Relaxed structures: amorphous As24Ga14Ge11.5Se50.5

A learned potential made each cell by melting and quenching, and set its density. DFT then relaxed only the atoms.

A cell of the glass (As19Ga11Ge9Se40), relaxed in r2SCAN-D3:
79
Lattice="13.0242 0 0 0 13.0242 0 0 0 13.0242" pbc="T T T"
Se 1.654 9.909 0.03
Se 4.819 7.513 0.232
Ga 9.737 8.782 0.175
Ga 6.343 12.959 0.34
Ge 2.749 12.053 0.378
Se 5.124 1.952 0.528
Ga 6.814 8.697 0.696
Ge 11.099 12.163 0.855
As 9.455 1.052 0.975
Se 12.48 3.389 1.189
Se 8.481 7.014 1.355
Ga 0.803 1.477 1.451
Se 3.335 4.699 1.81
Se 10.542 10.13 2.062
Se 12.943 12.413 2.251
Se 7.763 0.009 2.379
As 3.841 12.414 2.632
Ga 4.394 2.756 2.703
Se 6.507 9.768 2.963
Se 2.501 1.305 3.347
As 3.787 6.538 3.298
Ga 8.623 10.887 3.273
Ga 11.896 3.832 3.449
Ga 7.477 7.587 3.549
Se 0.289 6.003 3.764
Se 3.045 10.587 3.917
Se 9.637 4.299 4.079
Se 5.896 5.992 4.269
Se 5.952 2.642 4.506
As 9.731 1.975 4.716
Se 12.144 1.845 4.785
As 2.377 5.338 4.943
Se 9.25 7.736 5.046
Se 12.768 9.7 5.085
Se 9.173 11.453 5.572
Ge 12.917 7.435 5.741
Ge 4.459 10.945 5.905
As 4.657 1.597 6.221
As 6.211 12.699 6.223
Se 2.132 7.211 6.488
Ga 8.189 9.29 6.498
Se 5.724 8.984 6.663
As 11.2 10.247 6.814
As 1.471 12.631 6.94
As 9.277 1.892 7.203
As 0.148 3.961 7.23
Se 11.256 6.679 7.29
As 8.033 4.025 7.512
Se 2.801 10.773 7.612
As 11.606 2.175 8.012
Ge 5.706 2.931 8.046
Se 3.885 4.63 8.065
As 12.444 11.913 8.234
Se 6.335 12.303 8.518
Ge 1.933 3.166 8.695
As 0.027 5.885 8.728
Se 2.417 0.827 8.833
Se 8.794 9.284 8.751
Se 0.19 9.763 9.044
Ge 6.393 9.797 9.119
Se 6.531 6.499 9.523
As 8.768 3.852 9.836
Se 3.139 7.951 10.009
Se 5.204 2.132 10.249
As 10.949 2.784 10.283
Ge 4.444 5.699 10.602
As 12.214 4.828 10.785
Se 1.38 3.873 10.973
As 8.25 5.952 11.1
Ga 7.193 2.695 11.332
Ga 12.547 9.914 11.347
Se 11.403 11.961 11.572
Se 8.264 0.52 11.911
Ge 3.671 9.069 11.951
Se 7.956 9.976 12.138
Se 4.717 11.479 12.051
Se 11.664 7.901 12.179
Se 1.797 0.886 12.386
Se 7.248 4.537 12.788

A cell of the glass (As19Ga11Ge9Se40), relaxed in r2SCAN-D3:
79
Lattice="13.0242 0 0 0 13.0242 0 0 0 13.0242" pbc="T T T"
Ge 9.155 2.473 0.125
Se 12.627 8.639 0.552
As 5.454 2.901 1.188
Ga 3.449 10.605 1.169
Se 5.997 5.204 1.516
Se 5.263 12.118 1.54
As 2.983 2.507 1.599
Ge 1.346 4.425 1.849
As 9.249 8.59 1.834
Se 9.944 6.334 2.017
Se 8.84 12.03 2.144
Se 2.538 6.501 2.27
Se 12.454 12.23 2.383
Se 9.42 2.967 2.459
Ga 0.868 8.266 2.495
Ga 8.054 5.051 2.735
Se 6.985 8.478 2.717
Ga 6.836 10.921 3.061
Se 2.563 9.886 3.366
Ga 8.287 1.011 3.498
Se 6.013 2.098 3.529
Se 12.945 4.115 3.758
Ga 4.74 12.996 3.788
Ge 10.325 9.325 4.019
Ge 1.124 11.8 3.969
Ge 10.675 11.79 3.954
Se 2.51 0.65 4.277
Se 12.516 8.294 4.473
Se 7.922 5.367 5.133
As 0.579 5.907 5.179
Ga 7.204 7.69 5.17
Se 6.047 11.611 5.157
Se 9.699 0.434 5.345
Se 9.017 9.084 5.914
Se 12.915 11.535 6.006
Se 3.967 4.553 6.313
Se 5.266 8.419 6.266
Se 6.691 1.874 6.5
As 0.411 0.873 6.652
Ga 6.258 4.211 6.672
Se 12.155 5.292 6.868
Ga 4.02 6.673 7.306
Se 1.985 7.853 7.601
Se 2.52 0.398 7.69
Se 7.577 5.009 8.541
Ga 0.758 6.123 8.611
Se 5.924 12.089 8.748
As 12.239 0.774 8.846
Ge 6.784 1.4 8.813
As 7.358 8.267 8.902
As 8.016 10.729 9.008
Se 9.126 1.27 9.111
As 12.173 3.225 9.179
As 1.533 3.852 9.208
Se 9.744 8.144 9.158
Se 0.472 10.86 9.523
As 1.414 0.06 9.788
Se 4.438 6.35 9.845
Se 5.084 2.547 10.019
As 6.154 4.763 10.418
Se 12.467 7.194 10.393
As 4.225 9.873 10.54
As 4.502 12.244 10.742
As 8.45 7.989 11.149
Ga 9.466 0.196 11.205
Ge 1.91 10.08 11.16
As 2.132 4.244 11.546
As 7.981 10.411 11.464
Ge 11.678 3.426 11.581
Se 10.262 11.079 11.725
Se 9.475 4.383 11.829
As 1.134 7.878 11.923
Se 2.326 1.996 12.429
Se 7.541 0.94 12.524
Ge 3.487 6.624 12.615
Se 11.265 1.326 12.692
As 0.146 4.973 12.769
Se 4.675 8.942 12.905
Se 1.782 11.667 12.919

A cell of the glass (As19Ga11Ge9Se40), relaxed in r2SCAN-D3:
79
Lattice="13.0242 0 0 0 13.0242 0 0 0 13.0242" pbc="T T T"
Ga 10.058 2.612 0.427
Se 2.949 0.379 0.667
Se 12.16 1.616 0.825
Se 6.469 1.989 0.866
Se 10.005 11.535 1.275
Se 12.772 7.319 1.354
Ga 10.644 6.072 1.675
As 6.819 7.493 1.693
As 6.169 11.698 1.75
Se 1.368 3.722 1.839
As 3.657 11.435 1.81
Se 9.195 8.074 1.948
As 8.265 3.158 1.982
Se 3.433 6.959 2.7
As 11.806 12.178 2.66
Se 6.054 9.499 2.788
Ge 1.193 7.393 3.291
Ge 4.564 1.608 3.384
Ga 2.897 4.766 3.484
Ge 12.787 3.895 3.606
Se 10.563 4.656 3.588
Se 1.255 9.712 3.758
Ga 8.697 1.925 4.005
As 3.057 12.555 4.013
As 10.808 0.563 4.474
Ga 9.056 8.37 4.453
Ge 11.483 10.489 4.547
Se 6.638 0.596 4.658
Se 8.921 10.853 4.795
Se 12.795 1.878 4.857
Se 4.177 3.477 4.937
Se 0.932 5.577 4.965
Se 11.327 8.165 5.129
Se 7.293 7.091 5.275
Ga 2.547 9.525 5.749
Se 4.292 11.23 5.745
Se 8.422 3.357 6.019
As 12.523 12.005 6.229
Se 3.304 7.465 6.589
As 6.641 1.92 6.695
Ga 8.942 11.296 7.141
Se 2.734 1.295 7.297
Ge 10.199 1.551 7.39
Ga 7.992 7.25 7.502
Se 1.059 10.445 7.476
Ga 2.916 12.052 7.756
As 12.914 3.574 7.913
Se 7.983 0.339 8.099
Se 10.246 6.451 8.083
Se 11.066 11.903 8.123
As 4.424 8.45 8.467
Se 7.865 9.545 8.527
As 0.793 1.42 8.757
As 11.544 8.464 8.755
Se 6.922 5.637 8.929
Se 1.078 5.327 9.081
Se 10.97 3.033 9.276
As 4.627 6.165 9.34
As 2.499 9.222 9.941
As 9.697 9.414 10.135
Se 3.521 11.477 10.105
Se 5.71 1.693 10.532
As 9.642 6.959 10.546
Se 1.745 2.075 10.816
As 12.743 5.242 11.086
As 11.953 7.621 11.092
Se 9.427 1.141 11.5
Se 12.872 11.465 11.494
Ga 1.772 12.852 11.637
Ge 4.772 6.75 11.716
Ge 6.527 3.69 11.894
Ge 7.129 0.582 12.019
Se 2.925 8.239 12.142
Se 6.848 7.804 12.339
Se 6.618 11.317 12.43
Se 10.207 4.939 12.7
Ga 11.261 12.763 12.653
Se 4.382 4.693 12.776
Ge 1.449 5.828 13.001

A cell of the glass (As19Ga11Ge9Se40), relaxed in r2SCAN-D3:
79
Lattice="13.0242 0 0 0 13.0242 0 0 0 13.0242" pbc="T T T"
Ga 3.321 1.109 0.071
As 9.068 6.231 0.213
Se 10.658 12.894 0.506
Se 2.651 11.861 0.701
Se 9.266 8.58 0.894
As 7.158 0.994 1.094
Se 2.063 8.462 1.108
As 8.605 11.986 1.427
Se 0.967 4.445 1.483
As 8.544 2.91 1.849
Se 10.863 5.925 1.791
Ga 4.31 8.089 1.85
Ge 4.71 4.195 2.06
As 3.518 2.093 2.325
As 12.363 12.443 2.279
Ga 1.607 6.51 2.406
Ge 4.06 11.772 2.597
As 5.493 0.774 2.951
Se 7.312 6.207 3.099
Se 5.327 9.843 3.102
As 12.011 1.681 3.357
As 6.785 3.879 3.354
Se 3.916 6.111 3.356
Se 11.345 10.671 3.557
Ge 9.57 6.038 3.801
As 9.577 2.014 3.945
As 0.444 9.49 3.889
Se 0.025 7.149 4.104
Se 2.562 12.193 4.424
Se 7.989 11.287 4.805
Se 9.954 4.098 5.149
Se 9.971 7.911 5.182
Ge 7.636 8.782 5.288
Se 12.42 0.839 5.543
Se 2.511 3.612 5.511
Se 5.63 1.438 6.25
Ga 3.947 12.782 6.251
Ge 0.77 9.584 6.383
Se 2.446 7.939 6.471
Se 5.98 5.231 6.557
Ga 1.044 2.177 6.692
Se 5.13 10.636 6.807
As 8.371 12.409 6.825
Ge 4.448 3.438 6.863
Se 10.592 11.598 7.311
Se 7.955 8.844 7.877
Se 2.338 0.338 7.978
Ga 3.662 9.12 8.077
As 0.764 11.47 8.12
Se 12.197 8.305 8.319
As 6.937 11.002 8.43
Se 0.006 3.313 8.536
Ga 10.174 9.638 8.502
As 11.511 1.529 8.829
Ga 5.57 5.407 8.895
Se 4.023 3.598 9.18
As 9.352 5.19 9.474
Se 5.103 7.821 9.487
Se 2.232 10.332 9.706
Ge 10.021 2.902 10.257
Ga 0.473 8.626 10.404
Se 8.354 1.26 10.465
Se 12.682 0.301 10.593
Se 7.281 5.141 10.629
Se 9.282 10.859 10.569
Se 1.911 6.526 10.805
Se 5.002 0.479 11.432
As 10.82 5.894 11.437
As 3.61 8.161 11.474
Ga 11.412 11.516 11.495
Se 1.908 2.377 11.608
Ge 6.603 2.176 11.851
Se 11.216 3.613 12.178
Se 12.528 9.601 12.308
Se 5.832 10.12 12.318
Ga 2.239 4.53 12.56
Ge 8.117 10.219 12.683
Se 4.693 4.873 12.775
As 5.567 7.528 12.84

A cell of the glass (As19Ga11Ge9Se40), relaxed in r2SCAN-D3:
79
Lattice="13.0242 0 0 0 13.0242 0 0 0 13.0242" pbc="T T T"
Se 11.333 4.399 0.003
Se 9.808 0.353 0.081
Se 7.493 10.46 0.073
Se 7.445 4.736 0.207
Ga 12.22 7.91 0.259
Ge 9.534 5.679 0.841
Se 12.829 10.37 0.806
Se 3.863 12.078 0.913
Ga 10.438 2.418 0.95
Se 0.604 0.974 1.162
Ga 11.711 12.539 1.195
Se 4.315 3.733 1.425
Se 3.762 8.592 1.597
As 6.043 7.747 1.752
As 1.933 5.775 2.004
Se 0.248 7.466 2.371
As 7.278 9.788 2.365
Ge 9.71 8.763 2.51
Se 6.814 0.65 2.762
Ge 6.294 3.742 2.931
As 2.961 2.543 3.033
Se 9.238 6.309 3.129
Se 10.135 2.899 3.171
Se 1.138 4.065 3.544
As 3.165 7.284 3.545
Se 10.594 12.021 3.459
As 5.497 6.344 3.733
Ga 8.944 0.992 3.897
Se 3.446 12.359 4.165
Ge 11.545 6.416 4.624
Ge 5.376 0.606 4.695
Se 4.548 2.92 4.9
Se 0.589 10.474 4.857
As 12.338 12.532 5.084
As 5.428 9.696 5.4
As 6.664 7.563 5.544
Se 10.276 8.358 5.605
Se 10.948 4.4 6.089
Ga 2.575 11.317 6.115
Se 8.858 1.228 6.255
Se 1.002 6.556 6.354
Ga 6.788 0.177 6.604
Ga 12.093 9.416 6.659
Se 7.168 10.808 6.777
As 0.115 4.331 6.864
Se 7.24 4.329 6.988
Se 3.664 9.37 6.96
Se 11.281 11.783 7.166
Ge 5.887 6.262 7.479
Se 2.098 12.995 7.803
As 0.589 8.178 8.173
Se 5.686 1.39 8.436
As 8.835 5.144 8.58
As 3.685 5.674 8.58
As 11.001 2.554 8.822
Ga 12.977 12.458 8.87
Se 12.702 4.583 9.324
Ga 7.055 10.615 9.255
Ga 3.943 0.048 9.548
Se 8.437 8.673 9.458
As 7.102 6.702 9.627
As 12.007 6.956 9.713
Se 8.712 12.271 9.758
Ge 7.543 1.272 10.107
Se 3.866 7.576 10.057
Se 4.788 4.282 10.224
Se 12.681 10.481 10.178
Se 12.102 1.128 10.312
As 9.096 3.283 10.265
Se 4.897 10.986 10.371
Se 2.748 1.445 11.063
Se 0.526 7.026 11.544
As 4.191 5.982 11.905
As 1.292 10.566 11.961
Se 6.462 1.334 12.183
Ge 6.555 6.886 12.319
Ga 5.776 12.061 12.517
Ge 2.05 12.867 12.64
Se 9.821 7.865 12.895

A cell of the glass (As19Ga11Ge9Se40), relaxed in r2SCAN-D3:
79
Lattice="13.0242 0 0 0 13.0242 0 0 0 13.0242" pbc="T T T"
As 3.051 2.4 0.081
Ge 0.683 1.615 0.428
Ga 7.375 1.83 0.46
Se 5.717 0.176 0.902
As 8.666 10.509 0.941
Se 9.655 1.409 0.996
Se 10.526 9.023 0.963
As 0.873 6.245 1.508
Ga 8.45 5.109 1.842
Ga 4.535 9.459 1.829
Se 6.529 3.637 1.888
Se 10.695 4.434 1.956
Se 3.007 11.246 2.105
Ge 9.766 12.41 2.085
Se 4.052 7.164 2.242
Ge 12.24 12.298 2.337
Se 1.695 4.277 2.621
Se 0.191 1.371 2.807
As 11.654 6.446 2.757
As 1.957 7.632 3.296
Ge 8.31 9.922 3.303
Se 7.694 6.691 3.466
Se 12.339 10.37 3.717
Se 5.98 9.807 3.882
As 9.596 7.91 4.143
Se 4.995 0.88 4.24
Ga 6.618 2.661 4.332
Se 8.737 12.081 4.386
Se 8.969 2.598 4.671
As 1.791 5.553 4.66
Ga 6.239 12.049 4.809
Se 12.446 5.971 4.981
As 3.068 10.217 5.134
Ge 0.775 10.494 5.621
Se 11.369 0.302 5.955
Se 5.299 3.726 6.033
Se 4.986 7.194 6.186
Se 8.774 8.876 6.742
As 0.002 3.18 6.878
As 6.58 5.518 6.878
As 8.91 2.825 7.048
As 12.809 8.557 6.978
Ge 0.271 12.492 7.021
Ga 6.328 8.89 7.071
Se 1.976 7.55 7.241
As 3.361 11.214 7.27
Se 5.828 11.254 7.264
As 1.742 1.473 7.447
Se 8.095 0.67 7.672
As 11.128 1.872 7.734
Se 0.106 4.782 8.643
As 2.862 9.162 8.809
Ge 8.795 7.811 8.9
As 0.424 9.51 9.114
Se 12.483 11.658 9.139
As 5.634 5.59 9.248
Se 9.571 5.598 9.182
Se 4.876 2.249 9.331
Se 6.427 7.922 9.486
Ga 6.915 1.154 9.678
Se 1.283 1.319 9.803
Se 9.708 9.327 10.387
Ga 0.78 3.588 10.587
Ge 7.691 4.958 10.554
Se 7.392 12.023 10.613
Ga 3.441 1.306 10.959
Se 3.546 11.846 11.02
Se 8.235 2.7 11.209
As 12.778 8.948 11.618
Se 12.115 6.672 11.685
Se 2.586 4.433 11.94
Ga 9.95 7.628 12.086
Ge 5.695 11.659 12.144
Se 12.164 2.853 12.196
Se 1.968 8.684 12.334
Se 7.931 6.328 12.595
Se 5.736 9.395 12.79
Se 13.012 12.223 12.95
Ga 2.179 11.009 12.957
